Relaxed structures from a DFT study of the etch step *Ti + *OH + HF(g) + HF(g) → *Ti-F + HF(g) + H2O(g) (HF turning OH into H2O, with a second HF as the proton's relay) on hydroxylated anatase TiO2(001), with 4.7 terminal OH per nm²

They can include metastable forms and reference structures, such as a clean host or a free molecule. Learned potentials proposed many of the starting structures, and made any amorphous part.

A slab (F2H14O78Ti36), relaxed in r2SCAN+rVV10 with the first 63 atoms held:
130
Lattice="11.3252 0 0 0 11.3252 0 0 0 27.5" pbc="T T F"
H 8.209 0.358 6
H 1.219 0.565 6.51
H 5.074 3.08 6.616
O 7.602 0.597 6.709
H 11.316 2.146 6.725
O 0.296 0.587 6.818
O 3.492 0.589 6.821
H 3.692 1.567 6.768
H 7.426 2.144 6.76
O 11.254 3.138 6.788
O 4.137 3.077 6.883
O 7.269 3.125 6.881
O 0.017 5.879 7.621
O 3.733 5.895 7.627
O 7.56 5.909 7.598
O 11.28 9.149 7.622
O 3.805 9.166 7.598
O 7.571 9.197 7.658
Ti 11.31 4.165 8.206
Ti 3.755 10.856 8.22
Ti 7.536 10.867 8.233
Ti 3.772 4.221 8.28
Ti 7.527 4.213 8.252
Ti 11.322 10.812 8.269
Ti -0.001 7.499 8.414
Ti 3.772 7.538 8.405
Ti 7.549 7.511 8.417
O 5.666 11.151 8.643
O 1.909 3.917 8.657
O 9.411 4.004 8.693
O 9.453 11.131 8.65
O 5.644 4.198 8.778
O 5.663 7.532 8.775
O 9.434 7.519 8.785
O 1.884 7.566 8.78
O 1.871 10.9 8.752
O 3.765 3.738 10.233
O 7.541 3.722 10.218
O 11.323 3.737 10.187
O 7.551 11.246 10.197
O 11.315 11.25 10.237
O 3.781 11.277 10.204
O 3.774 7.502 10.328
O 7.546 7.479 10.333
O 11.324 7.494 10.337
Ti 1.874 3.714 10.639
Ti 9.431 3.734 10.633
Ti 5.655 11.305 10.639
Ti 9.438 11.298 10.65
Ti 5.659 3.75 10.664
Ti 1.887 7.501 10.727
Ti 5.658 7.518 10.728
Ti 9.437 7.509 10.728
Ti 1.89 11.271 10.658
O 1.876 1.839 11.058
O 5.665 1.846 11.059
O 9.434 1.844 11.06
O 1.883 5.615 11.093
O 5.657 5.631 11.125
O 9.435 5.617 11.103
O 1.894 9.389 11.119
O 5.66 9.404 11.093
O 9.427 9.398 11.096
O 5.657 11.302 12.63
O 9.432 11.283 12.61
O 1.888 3.722 12.669
O 5.648 3.729 12.693
O 9.434 3.72 12.685
O 1.88 7.504 12.685
O 5.666 7.526 12.688
O 9.43 7.509 12.691
O 1.887 11.291 12.655
Ti 1.878 9.41 13.038
Ti 5.666 9.423 13.027
Ti 9.434 9.404 13.03
Ti 9.431 1.835 13.081
Ti 1.876 1.858 13.094
Ti 5.664 1.856 13.109
Ti 1.876 5.602 13.111
Ti 5.662 5.609 13.119
Ti 9.438 5.584 13.121
O 3.773 9.411 13.423
O 7.549 9.432 13.429
O 11.32 9.402 13.43
O 0.004 1.823 13.507
O 7.544 1.841 13.528
O 3.773 5.627 13.537
O 7.542 5.622 13.549
O 3.764 1.811 13.551
O 11.318 5.606 13.557
O 9.448 1.435 14.974
O 1.898 5.891 15.049
O 1.89 9.402 14.987
O 5.658 9.443 14.976
O 9.432 9.435 14.984
O 1.863 1.718 15.088
O 5.661 1.654 15.07
O 9.419 5.834 15.079
O 5.654 5.89 15.078
Ti 3.774 9.428 15.331
Ti 7.548 9.43 15.352
Ti 11.319 9.393 15.354
Ti 3.769 1.438 15.508
Ti 7.564 1.403 15.507
Ti 11.319 1.386 15.482
Ti 3.76 6.11 15.495
Ti 7.552 6.087 15.52
Ti 11.324 6.061 15.548
O 3.801 7.783 16.116
O 7.531 7.766 16.116
O 11.31 7.773 16.143
O 0.04 11.048 16.131
O 3.761 11.09 16.104
O 7.523 11.043 16.165
O 7.817 2.486 16.877
O 10.974 2.498 16.902
H 7.721 3.484 16.949
O 3.768 2.485 17.01
H 3.622 3.481 16.955
H 11.315 4.047 17.036
O 0.058 5.038 16.963
O 3.727 5.024 16.964
O 7.51 5.006 16.992
H 10.049 2.473 17.203
H 6.891 5.111 17.741
H 4.321 5.187 17.722
H 4.526 2.401 18.158
F 5.613 4.842 18.91
F 5.094 2.519 19
H 5.444 3.871 19.02

A slab (F2H14O78Ti36), relaxed in r2SCAN+rVV10 with the first 63 atoms held:
130
Lattice="11.3252 0 0 0 11.3252 0 0 0 27.5" pbc="T T F"
H 8.209 0.358 6
H 1.219 0.565 6.51
H 5.074 3.08 6.616
O 7.602 0.597 6.709
H 11.316 2.146 6.725
O 0.296 0.587 6.818
O 3.492 0.589 6.821
H 3.692 1.567 6.768
H 7.426 2.144 6.76
O 11.254 3.138 6.788
O 4.137 3.077 6.883
O 7.269 3.125 6.881
O 0.017 5.879 7.621
O 3.733 5.895 7.627
O 7.56 5.909 7.598
O 11.28 9.149 7.622
O 3.805 9.166 7.598
O 7.571 9.197 7.658
Ti 11.31 4.165 8.206
Ti 3.755 10.856 8.22
Ti 7.536 10.867 8.233
Ti 3.772 4.221 8.28
Ti 7.527 4.213 8.252
Ti 11.322 10.812 8.269
Ti -0.001 7.499 8.414
Ti 3.772 7.538 8.405
Ti 7.549 7.511 8.417
O 5.666 11.151 8.643
O 1.909 3.917 8.657
O 9.411 4.004 8.693
O 9.453 11.131 8.65
O 5.644 4.198 8.778
O 5.663 7.532 8.775
O 9.434 7.519 8.785
O 1.884 7.566 8.78
O 1.871 10.9 8.752
O 3.765 3.738 10.233
O 7.541 3.722 10.218
O 11.323 3.737 10.187
O 7.551 11.246 10.197
O 11.315 11.25 10.237
O 3.781 11.277 10.204
O 3.774 7.502 10.328
O 7.546 7.479 10.333
O 11.324 7.494 10.337
Ti 1.874 3.714 10.639
Ti 9.431 3.734 10.633
Ti 5.655 11.305 10.639
Ti 9.438 11.298 10.65
Ti 5.659 3.75 10.664
Ti 1.887 7.501 10.727
Ti 5.658 7.518 10.728
Ti 9.437 7.509 10.728
Ti 1.89 11.271 10.658
O 1.876 1.839 11.058
O 5.665 1.846 11.059
O 9.434 1.844 11.06
O 1.883 5.615 11.093
O 5.657 5.631 11.125
O 9.435 5.617 11.103
O 1.894 9.389 11.119
O 5.66 9.404 11.093
O 9.427 9.398 11.096
O 5.652 11.298 12.628
O 9.435 11.281 12.608
O 1.89 3.727 12.671
O 5.653 3.728 12.692
O 9.425 3.721 12.684
O 1.869 7.513 12.665
O 5.666 7.519 12.696
O 9.428 7.505 12.695
O 1.891 11.294 12.659
Ti 1.878 9.417 13.04
Ti 5.661 9.418 13.031
Ti 9.431 9.402 13.032
Ti 5.666 1.846 13.109
Ti 9.431 1.831 13.079
Ti 1.886 1.867 13.101
Ti 1.871 5.619 13.094
Ti 5.661 5.597 13.122
Ti 9.43 5.579 13.124
O 3.769 9.403 13.428
O 7.546 9.436 13.429
O 11.318 9.407 13.435
O 0.009 1.829 13.511
O 7.549 1.84 13.521
O 3.772 5.627 13.53
O 11.31 5.594 13.547
O 3.768 1.823 13.555
O 7.537 5.626 13.573
O 9.451 1.408 14.964
O 1.884 6.074 14.975
O 1.885 9.383 14.991
O 5.656 9.437 14.975
O 9.429 9.426 14.984
O 5.673 1.611 15.055
O 1.869 1.731 15.1
O 5.63 5.792 15.118
O 9.434 5.789 15.105
Ti 3.77 9.416 15.342
Ti 7.544 9.413 15.353
Ti 11.317 9.396 15.359
Ti 3.781 1.434 15.521
Ti 7.57 1.381 15.5
Ti 11.321 1.392 15.475
Ti 7.55 6.049 15.549
Ti 0.008 6.077 15.52
Ti 3.759 6.102 15.477
O 7.52 7.738 16.104
O 3.812 7.774 16.123
O 0.044 11.052 16.128
O 3.753 11.08 16.11
O 11.279 7.77 16.152
O 7.529 11.022 16.169
O 7.827 2.476 16.856
O 10.944 2.539 16.865
H 7.718 3.476 16.942
O 0.324 5.006 16.902
O 3.349 4.958 16.865
O 3.87 2.487 16.998
H 3.672 3.478 16.951
H 0.077 4.039 16.972
O 7.526 4.985 17.015
H 2.409 4.998 17.13
H 10.015 2.522 17.159
H 6.944 5.065 17.812
H 4.661 2.418 18.206
F 5.208 2.52 19.029
H 5.673 3.921 19.108
F 5.977 4.839 19.077

A slab (F2H14O78Ti36), relaxed in r2SCAN+rVV10 with the first 63 atoms held:
130
Lattice="11.3252 0 0 0 11.3252 0 0 0 27.5" pbc="T T F"
H 8.209 0.358 6
H 1.219 0.565 6.51
H 5.074 3.08 6.616
O 7.602 0.597 6.709
H 11.316 2.146 6.725
O 0.296 0.587 6.818
O 3.492 0.589 6.821
H 3.692 1.567 6.768
H 7.426 2.144 6.76
O 11.254 3.138 6.788
O 4.137 3.077 6.883
O 7.269 3.125 6.881
O 0.017 5.879 7.621
O 3.733 5.895 7.627
O 7.56 5.909 7.598
O 11.28 9.149 7.622
O 3.805 9.166 7.598
O 7.571 9.197 7.658
Ti 11.31 4.165 8.206
Ti 3.755 10.856 8.22
Ti 7.536 10.867 8.233
Ti 3.772 4.221 8.28
Ti 7.527 4.213 8.252
Ti 11.322 10.812 8.269
Ti -0.001 7.499 8.414
Ti 3.772 7.538 8.405
Ti 7.549 7.511 8.417
O 5.666 11.151 8.643
O 1.909 3.917 8.657
O 9.411 4.004 8.693
O 9.453 11.131 8.65
O 5.644 4.198 8.778
O 5.663 7.532 8.775
O 9.434 7.519 8.785
O 1.884 7.566 8.78
O 1.871 10.9 8.752
O 3.765 3.738 10.233
O 7.541 3.722 10.218
O 11.323 3.737 10.187
O 7.551 11.246 10.197
O 11.315 11.25 10.237
O 3.781 11.277 10.204
O 3.774 7.502 10.328
O 7.546 7.479 10.333
O 11.324 7.494 10.337
Ti 1.874 3.714 10.639
Ti 9.431 3.734 10.633
Ti 5.655 11.305 10.639
Ti 9.438 11.298 10.65
Ti 5.659 3.75 10.664
Ti 1.887 7.501 10.727
Ti 5.658 7.518 10.728
Ti 9.437 7.509 10.728
Ti 1.89 11.271 10.658
O 1.876 1.839 11.058
O 5.665 1.846 11.059
O 9.434 1.844 11.06
O 1.883 5.615 11.093
O 5.657 5.631 11.125
O 9.435 5.617 11.103
O 1.894 9.389 11.119
O 5.66 9.404 11.093
O 9.427 9.398 11.096
O 5.65 11.29 12.614
O 9.43 11.294 12.635
O 1.862 3.717 12.671
O 5.663 3.723 12.694
O 9.441 3.724 12.68
O 1.897 7.506 12.69
O 5.646 7.522 12.691
O 9.43 7.513 12.684
O 1.883 11.291 12.65
Ti 1.889 9.407 13.038
Ti 5.654 9.412 13.031
Ti 9.423 9.414 13.026
Ti 5.652 1.839 13.089
Ti 1.885 1.852 13.102
Ti 9.425 1.863 13.092
Ti 1.895 5.595 13.113
Ti 5.661 5.599 13.127
Ti 9.428 5.601 13.117
O 3.769 9.427 13.44
O 7.54 9.401 13.426
O 11.319 9.397 13.423
O 3.761 1.841 13.535
O 7.55 1.815 13.51
O 11.308 1.806 13.543
O 0.002 5.622 13.542
O 3.772 5.596 13.549
O 7.548 5.612 13.556
O 5.669 1.503 15.003
O 9.451 5.882 15.05
O 1.875 9.446 14.992
O 5.655 9.441 14.987
O 9.434 9.429 14.975
O 1.87 1.677 15.072
O 9.412 1.698 15.087
O 1.886 5.873 15.055
O 5.652 5.883 15.07
Ti 7.541 9.397 15.35
Ti 11.316 9.419 15.327
Ti 3.769 9.439 15.358
Ti 3.777 1.429 15.52
Ti 7.544 1.389 15.484
Ti 11.323 1.435 15.504
Ti -0.001 6.089 15.496
Ti 3.778 6.092 15.53
Ti 7.554 6.071 15.542
O 0.003 7.774 16.1
O 3.751 7.772 16.119
O 7.553 7.784 16.144
O 7.572 11.054 16.131
O 11.29 11.097 16.101
O 3.747 11.061 16.159
O 3.949 2.504 16.901
O 7.294 2.482 16.949
O 11.303 2.522 17.005
H 3.858 3.5 17.008
H 7.559 4.046 17.025
H 0.009 4.075 17.039
O 3.753 5.041 17.004
O 7.596 5.038 16.952
O 0.023 5.079 17.01
H 6.406 2.429 17.336
H 10.919 2.187 17.823
H 3.502 5.412 17.888
H 0.302 5.614 18.292
F 0.556 5.974 19.191
H 2.015 6.034 19.287
F 2.984 6.038 19.269

A slab (FH11O77Ti36), relaxed in r2SCAN+rVV10 with the first 63 atoms held:
125
Lattice="11.3252 0 0 0 11.3252 0 0 0 27.5" pbc="T T F"
H 8.209 0.358 6
H 1.219 0.565 6.51
H 5.074 3.08 6.616
O 7.602 0.597 6.709
H 11.316 2.146 6.725
O 0.296 0.587 6.818
O 3.492 0.589 6.821
H 3.692 1.567 6.768
H 7.426 2.144 6.76
O 11.254 3.138 6.788
O 4.137 3.077 6.883
O 7.269 3.125 6.881
O 0.017 5.879 7.621
O 3.733 5.895 7.627
O 7.56 5.909 7.598
O 11.28 9.149 7.622
O 3.805 9.166 7.598
O 7.571 9.197 7.658
Ti 11.31 4.165 8.206
Ti 3.755 10.856 8.22
Ti 7.536 10.867 8.233
Ti 3.772 4.221 8.28
Ti 7.527 4.213 8.252
Ti 11.322 10.812 8.269
Ti -0.001 7.499 8.414
Ti 3.772 7.538 8.405
Ti 7.549 7.511 8.417
O 5.666 11.151 8.643
O 1.909 3.917 8.657
O 9.411 4.004 8.693
O 9.453 11.131 8.65
O 5.644 4.198 8.778
O 5.663 7.532 8.775
O 9.434 7.519 8.785
O 1.884 7.566 8.78
O 1.871 10.9 8.752
O 3.765 3.738 10.233
O 7.541 3.722 10.218
O 11.323 3.737 10.187
O 7.551 11.246 10.197
O 11.315 11.25 10.237
O 3.781 11.277 10.204
O 3.774 7.502 10.328
O 7.546 7.479 10.333
O 11.324 7.494 10.337
Ti 1.874 3.714 10.639
Ti 9.431 3.734 10.633
Ti 5.655 11.305 10.639
Ti 9.438 11.298 10.65
Ti 5.659 3.75 10.664
Ti 1.887 7.501 10.727
Ti 5.658 7.518 10.728
Ti 9.437 7.509 10.728
Ti 1.89 11.271 10.658
O 1.876 1.839 11.058
O 5.665 1.846 11.059
O 9.434 1.844 11.06
O 1.883 5.615 11.093
O 5.657 5.631 11.125
O 9.435 5.617 11.103
O 1.894 9.389 11.119
O 5.66 9.404 11.093
O 9.427 9.398 11.096
O 5.655 11.3 12.627
O 9.431 11.287 12.615
O 1.893 3.727 12.671
O 5.642 3.732 12.691
O 9.434 3.727 12.686
O 1.881 7.502 12.689
O 5.667 7.523 12.693
O 9.432 7.512 12.686
O 1.885 11.291 12.654
Ti 1.88 9.411 13.037
Ti 5.661 9.42 13.027
Ti 9.434 9.41 13.027
Ti 5.656 1.846 13.112
Ti 9.43 1.843 13.087
Ti 1.886 1.855 13.103
Ti 1.874 5.598 13.114
Ti 5.664 5.598 13.11
Ti 9.44 5.592 13.117
O 3.773 9.435 13.421
O 7.548 9.448 13.424
O 11.32 9.413 13.426
O 11.323 1.83 13.51
O 7.542 1.851 13.527
O 7.54 5.642 13.539
O 3.779 5.669 13.549
O 3.76 1.832 13.554
O 0.001 5.622 13.554
O 9.441 1.46 14.989
O 5.663 1.591 15.047
O 1.886 9.361 14.983
O 5.659 9.398 14.977
O 9.433 9.396 14.98
O 1.853 1.67 15.079
O 1.901 5.801 15.078
O 5.664 5.757 15.107
O 9.421 5.843 15.065
Ti 3.772 9.409 15.331
Ti 7.549 9.413 15.341
Ti 11.32 9.374 15.346
Ti 3.77 1.422 15.539
Ti 7.55 1.388 15.503
Ti 11.321 1.37 15.475
Ti 11.322 6.043 15.55
Ti 3.77 6.052 15.502
Ti 7.54 6.064 15.51
O 3.793 7.721 16.079
O 7.546 7.735 16.099
O 11.317 7.746 16.141
O 0.022 11.025 16.119
O 3.748 11.034 16.117
O 7.537 11.019 16.154
O 7.714 2.461 16.892
O 11.021 2.474 16.919
O 3.799 2.424 16.979
H 7.606 3.449 16.994
H 11.295 4.043 17.043
F 3.764 5.02 16.976
O 7.619 5.02 17.037
O 11.294 5.038 16.993
H 3.81 3.383 17.158
H 10.114 2.411 17.26
H 8.284 5.264 17.693

A slab (FH11O77Ti36), relaxed in r2SCAN+rVV10 with the first 63 atoms held:
125
Lattice="11.3252 0 0 0 11.3252 0 0 0 27.5" pbc="T T F"
H 8.209 0.358 6
H 1.219 0.565 6.51
H 5.074 3.08 6.616
O 7.602 0.597 6.709
H 11.316 2.146 6.725
O 0.296 0.587 6.818
O 3.492 0.589 6.821
H 3.692 1.567 6.768
H 7.426 2.144 6.76
O 11.254 3.138 6.788
O 4.137 3.077 6.883
O 7.269 3.125 6.881
O 0.017 5.879 7.621
O 3.733 5.895 7.627
O 7.56 5.909 7.598
O 11.28 9.149 7.622
O 3.805 9.166 7.598
O 7.571 9.197 7.658
Ti 11.31 4.165 8.206
Ti 3.755 10.856 8.22
Ti 7.536 10.867 8.233
Ti 3.772 4.221 8.28
Ti 7.527 4.213 8.252
Ti 11.322 10.812 8.269
Ti -0.001 7.499 8.414
Ti 3.772 7.538 8.405
Ti 7.549 7.511 8.417
O 5.666 11.151 8.643
O 1.909 3.917 8.657
O 9.411 4.004 8.693
O 9.453 11.131 8.65
O 5.644 4.198 8.778
O 5.663 7.532 8.775
O 9.434 7.519 8.785
O 1.884 7.566 8.78
O 1.871 10.9 8.752
O 3.765 3.738 10.233
O 7.541 3.722 10.218
O 11.323 3.737 10.187
O 7.551 11.246 10.197
O 11.315 11.25 10.237
O 3.781 11.277 10.204
O 3.774 7.502 10.328
O 7.546 7.479 10.333
O 11.324 7.494 10.337
Ti 1.874 3.714 10.639
Ti 9.431 3.734 10.633
Ti 5.655 11.305 10.639
Ti 9.438 11.298 10.65
Ti 5.659 3.75 10.664
Ti 1.887 7.501 10.727
Ti 5.658 7.518 10.728
Ti 9.437 7.509 10.728
Ti 1.89 11.271 10.658
O 1.876 1.839 11.058
O 5.665 1.846 11.059
O 9.434 1.844 11.06
O 1.883 5.615 11.093
O 5.657 5.631 11.125
O 9.435 5.617 11.103
O 1.894 9.389 11.119
O 5.66 9.404 11.093
O 9.427 9.398 11.096
O 5.653 11.292 12.616
O 9.439 11.295 12.637
O 1.878 3.717 12.672
O 5.652 3.724 12.695
O 9.435 3.724 12.68
O 1.881 7.503 12.689
O 5.664 7.522 12.692
O 9.428 7.513 12.68
O 1.873 11.29 12.651
Ti 1.878 9.406 13.036
Ti 5.661 9.414 13.027
Ti 9.429 9.416 13.027
Ti 1.879 1.848 13.108
Ti 5.652 1.839 13.094
Ti 9.432 1.867 13.096
Ti 1.873 5.593 13.108
Ti 5.673 5.598 13.12
Ti 9.433 5.607 13.12
O 3.769 9.418 13.424
O 7.545 9.406 13.423
O 11.318 9.378 13.426
O 3.761 1.826 13.538
O 7.551 1.809 13.516
O 0.001 5.604 13.545
O 3.773 5.645 13.534
O 11.311 1.812 13.551
O 7.542 5.609 13.554
O 5.665 1.535 15.015
O 9.438 5.926 15.035
O 1.88 9.443 14.987
O 9.434 9.426 14.979
O 5.656 9.452 14.977
O 1.875 1.665 15.075
O 9.416 1.704 15.093
O 1.901 5.844 15.057
O 5.643 5.836 15.08
Ti 3.771 9.429 15.333
Ti 7.544 9.401 15.346
Ti 11.317 9.391 15.341
Ti 3.774 1.417 15.522
Ti 7.549 1.397 15.49
Ti 11.32 1.42 15.53
Ti 3.771 6.082 15.477
Ti 7.556 6.071 15.541
Ti 11.32 6.061 15.528
O 0.016 7.783 16.133
O 3.772 7.755 16.076
O 7.525 7.787 16.139
O 3.754 11.054 16.143
O 7.566 11.06 16.129
O 11.303 11.084 16.112
F 3.745 5.022 16.935
O 11.307 5.014 16.923
O 3.922 2.44 16.967
O 7.302 2.489 16.957
H 7.587 4.052 17.031
O 7.614 5.045 16.955
O 11.322 2.446 17.062
H 3.809 3.404 17.085
H 11.307 4.031 17.073
H 6.412 2.438 17.34
H 11.264 2.035 17.93

A slab (F2H14O78Ti36), relaxed in r2SCAN+rVV10 with the first 63 atoms held:
130
Lattice="11.3252 0 0 0 11.3252 0 0 0 25" pbc="T T F"
H 8.209 0.358 6
H 1.219 0.565 6.51
H 5.074 3.08 6.616
O 7.602 0.597 6.709
H 11.316 2.146 6.725
O 0.296 0.587 6.818
O 3.492 0.589 6.821
H 3.692 1.567 6.768
H 7.426 2.144 6.76
O 11.254 3.138 6.788
O 4.137 3.077 6.883
O 7.269 3.125 6.881
O 0.017 5.879 7.621
O 3.733 5.895 7.627
O 7.56 5.909 7.598
O 11.28 9.149 7.622
O 3.805 9.166 7.598
O 7.571 9.197 7.658
Ti 11.31 4.165 8.206
Ti 3.755 10.856 8.22
Ti 7.536 10.867 8.233
Ti 3.772 4.221 8.28
Ti 7.527 4.213 8.252
Ti 11.322 10.812 8.269
Ti -0.001 7.499 8.414
Ti 3.772 7.538 8.405
Ti 7.549 7.511 8.417
O 5.666 11.151 8.643
O 1.909 3.917 8.657
O 9.411 4.004 8.693
O 9.453 11.131 8.65
O 5.644 4.198 8.778
O 5.663 7.532 8.775
O 9.434 7.519 8.785
O 1.884 7.566 8.78
O 1.871 10.9 8.752
O 3.765 3.738 10.233
O 7.541 3.722 10.218
O 11.323 3.737 10.187
O 7.551 11.246 10.197
O 11.315 11.25 10.237
O 3.781 11.277 10.204
O 3.774 7.502 10.328
O 7.546 7.479 10.333
O 11.324 7.494 10.337
Ti 1.874 3.714 10.639
Ti 9.431 3.734 10.633
Ti 5.655 11.305 10.639
Ti 9.438 11.298 10.65
Ti 5.659 3.75 10.664
Ti 1.887 7.501 10.727
Ti 5.658 7.518 10.728
Ti 9.437 7.509 10.728
Ti 1.89 11.271 10.658
O 1.876 1.839 11.058
O 5.665 1.846 11.059
O 9.434 1.844 11.06
O 1.883 5.615 11.093
O 5.657 5.631 11.125
O 9.435 5.617 11.103
O 1.894 9.389 11.119
O 5.66 9.404 11.093
O 9.427 9.398 11.096
O 5.657 11.302 12.63
O 9.432 11.283 12.61
O 1.888 3.722 12.669
O 5.648 3.729 12.693
O 9.434 3.72 12.685
O 1.879 7.504 12.685
O 5.666 7.526 12.688
O 9.43 7.509 12.691
O 1.886 11.291 12.655
Ti 1.878 9.41 13.038
Ti 5.666 9.423 13.027
Ti 9.434 9.404 13.03
Ti 9.431 1.835 13.081
Ti 1.876 1.858 13.094
Ti 5.664 1.856 13.109
Ti 1.876 5.602 13.111
Ti 5.662 5.609 13.119
Ti 9.438 5.584 13.121
O 3.773 9.411 13.423
O 7.548 9.432 13.429
O 11.32 9.402 13.43
O 0.004 1.823 13.507
O 7.543 1.841 13.528
O 3.773 5.627 13.537
O 7.542 5.622 13.549
O 3.764 1.811 13.551
O 11.318 5.606 13.557
O 9.448 1.435 14.974
O 1.898 5.891 15.049
O 1.89 9.402 14.987
O 5.658 9.443 14.976
O 9.432 9.435 14.984
O 1.863 1.718 15.088
O 5.661 1.655 15.07
O 9.419 5.834 15.079
O 5.654 5.89 15.078
Ti 3.774 9.428 15.331
Ti 7.548 9.43 15.352
Ti 11.319 9.393 15.354
Ti 3.769 1.438 15.508
Ti 7.564 1.403 15.507
Ti 11.319 1.386 15.482
Ti 3.76 6.11 15.495
Ti 7.552 6.087 15.52
Ti 11.324 6.061 15.548
O 3.801 7.783 16.116
O 7.531 7.766 16.116
O 11.31 7.773 16.143
O 0.04 11.048 16.131
O 3.761 11.09 16.104
O 7.522 11.043 16.165
O 7.817 2.486 16.877
O 10.974 2.498 16.902
H 7.72 3.484 16.949
O 3.769 2.485 17.01
H 3.622 3.481 16.955
H 11.315 4.047 17.036
O 0.058 5.038 16.963
O 3.727 5.024 16.964
O 7.509 5.006 16.992
H 10.048 2.473 17.203
H 6.89 5.112 17.741
H 4.321 5.187 17.722
H 4.526 2.402 18.158
F 5.612 4.843 18.91
F 5.094 2.519 19
H 5.444 3.872 19.02

A slab (F2H14O78Ti36), relaxed in r2SCAN+rVV10 with the first 63 atoms held:
130
Lattice="11.3252 0 0 0 11.3252 0 0 0 25" pbc="T T F"
H 8.209 0.358 6
H 1.219 0.565 6.51
H 5.074 3.08 6.616
O 7.602 0.597 6.709
H 11.316 2.146 6.725
O 0.296 0.587 6.818
O 3.492 0.589 6.821
H 3.692 1.567 6.768
H 7.426 2.144 6.76
O 11.254 3.138 6.788
O 4.137 3.077 6.883
O 7.269 3.125 6.881
O 0.017 5.879 7.621
O 3.733 5.895 7.627
O 7.56 5.909 7.598
O 11.28 9.149 7.622
O 3.805 9.166 7.598
O 7.571 9.197 7.658
Ti 11.31 4.165 8.206
Ti 3.755 10.856 8.22
Ti 7.536 10.867 8.233
Ti 3.772 4.221 8.28
Ti 7.527 4.213 8.252
Ti 11.322 10.812 8.269
Ti -0.001 7.499 8.414
Ti 3.772 7.538 8.405
Ti 7.549 7.511 8.417
O 5.666 11.151 8.643
O 1.909 3.917 8.657
O 9.411 4.004 8.693
O 9.453 11.131 8.65
O 5.644 4.198 8.778
O 5.663 7.532 8.775
O 9.434 7.519 8.785
O 1.884 7.566 8.78
O 1.871 10.9 8.752
O 3.765 3.738 10.233
O 7.541 3.722 10.218
O 11.323 3.737 10.187
O 7.551 11.246 10.197
O 11.315 11.25 10.237
O 3.781 11.277 10.204
O 3.774 7.502 10.328
O 7.546 7.479 10.333
O 11.324 7.494 10.337
Ti 1.874 3.714 10.639
Ti 9.431 3.734 10.633
Ti 5.655 11.305 10.639
Ti 9.438 11.298 10.65
Ti 5.659 3.75 10.664
Ti 1.887 7.501 10.727
Ti 5.658 7.518 10.728
Ti 9.437 7.509 10.728
Ti 1.89 11.271 10.658
O 1.876 1.839 11.058
O 5.665 1.846 11.059
O 9.434 1.844 11.06
O 1.883 5.615 11.093
O 5.657 5.631 11.125
O 9.435 5.617 11.103
O 1.894 9.389 11.119
O 5.66 9.404 11.093
O 9.427 9.398 11.096
O 5.652 11.298 12.628
O 9.434 11.281 12.608
O 1.89 3.727 12.671
O 5.653 3.728 12.692
O 9.425 3.721 12.684
O 1.869 7.513 12.665
O 5.666 7.519 12.696
O 9.428 7.505 12.695
O 1.89 11.294 12.659
Ti 1.878 9.417 13.04
Ti 5.661 9.418 13.031
Ti 9.431 9.402 13.032
Ti 5.666 1.846 13.109
Ti 9.431 1.831 13.079
Ti 1.886 1.867 13.101
Ti 1.871 5.619 13.094
Ti 5.661 5.597 13.122
Ti 9.43 5.579 13.124
O 3.769 9.403 13.428
O 7.546 9.436 13.429
O 11.318 9.407 13.435
O 0.009 1.829 13.511
O 7.549 1.84 13.521
O 3.772 5.627 13.53
O 11.31 5.594 13.547
O 3.768 1.823 13.555
O 7.537 5.626 13.573
O 9.451 1.408 14.964
O 1.884 6.074 14.975
O 1.885 9.383 14.991
O 5.656 9.438 14.975
O 9.429 9.426 14.984
O 5.673 1.611 15.055
O 1.869 1.731 15.1
O 5.63 5.792 15.118
O 9.434 5.789 15.105
Ti 3.77 9.416 15.342
Ti 7.543 9.413 15.353
Ti 11.317 9.396 15.359
Ti 3.781 1.434 15.521
Ti 7.57 1.382 15.5
Ti 11.32 1.392 15.475
Ti 7.55 6.049 15.549
Ti 0.008 6.077 15.52
Ti 3.759 6.102 15.477
O 7.52 7.738 16.104
O 3.812 7.774 16.123
O 0.044 11.053 16.128
O 3.752 11.08 16.11
O 11.279 7.77 16.152
O 7.529 11.022 16.169
O 7.827 2.477 16.856
O 10.944 2.539 16.865
H 7.718 3.476 16.942
O 0.324 5.006 16.902
O 3.349 4.958 16.865
O 3.87 2.487 16.998
H 3.671 3.478 16.95
H 0.077 4.039 16.972
O 7.526 4.985 17.015
H 2.409 4.999 17.13
H 10.015 2.522 17.159
H 6.945 5.066 17.812
H 4.661 2.42 18.206
F 5.208 2.522 19.029
H 5.673 3.923 19.108
F 5.977 4.841 19.078
